Relaxed crystal structures

InGaSb2 (P-4m2), relaxed in HSEsol:
{"group": "P-4m2", "cell": {"a": 4.43, "c": 6.302}, "sites": [["In", "1a", 0, 0, 0], ["Ga", "1c", 0.5, 0.5, 0.5], ["Sb", "2g", 0, 0.5, 0.2667]]}

Cd2Sn2Sb3P (C2), relaxed in HSEsol:
{"group": "C2", "cell": {"a": 13.872, "b": 6.36, "c": 6.301, "beta": 116.2}, "sites": [["Cd", "4c", 0.115, 0, 0.8429], ["Sn", "4c", 0.1208, 0.4647, 0.3847], ["Sb", "2a", 0, 0.7265, 0], ["Sb", "4c", 0.2497, 0.7265, 0.7568], ["P", "2b", 0, 0.2409, 0.5]]}

HgGaSbTe (R3m), relaxed in HSEsol:
{"group": "R3m", "cell": {"a": 4.404, "c": 21.986}, "sites": [["Hg", "3a", 0, 0, 0], ["Ga", "3a", 0, 0, 0.4931], ["Sb", "3a", 0, 0, 0.1235], ["Te", "3a", 0, 0, 0.6128]]}

HgGaSbTe (I212121), relaxed in HSEsol:
{"group": "I2_12_12_1", "cell": {"a": 6.351, "b": 6.386, "c": 12.231}, "sites": [["Hg", "4c", 0, 0.25, 0.3568], ["Ga", "4c", 0, 0.25, 0.8732], ["Sb", "4a", 0.2775, 0, 0.25], ["Te", "4b", 0.25, 0.4783, 0]]}

AgSbS (Pnma), relaxed in HSEsol:
{"group": "Pnma", "cell": {"a": 12.364, "b": 4.178, "c": 6.089}, "sites": [["Ag", "4c", 0.1765, 0.25, 0.0325], ["Sb", "4c", 0.013, 0.25, 0.3435], ["S", "4c", 0.332, 0.25, 0.3013]]}

Ga4SnSb2Te (I-4), relaxed in HSEsol:
{"group": "I-4", "cell": {"a": 6.134, "c": 12.143}, "sites": [["Ga", "8g", 0.2466, 0.2591, 0.1191], ["Sb", "2a", 0, 0, 0], ["Sn", "2b", 0, 0, 0.5], ["Sb", "2c", 0, 0.5, 0.25], ["Te", "2d", 0, 0.5, 0.75]]}
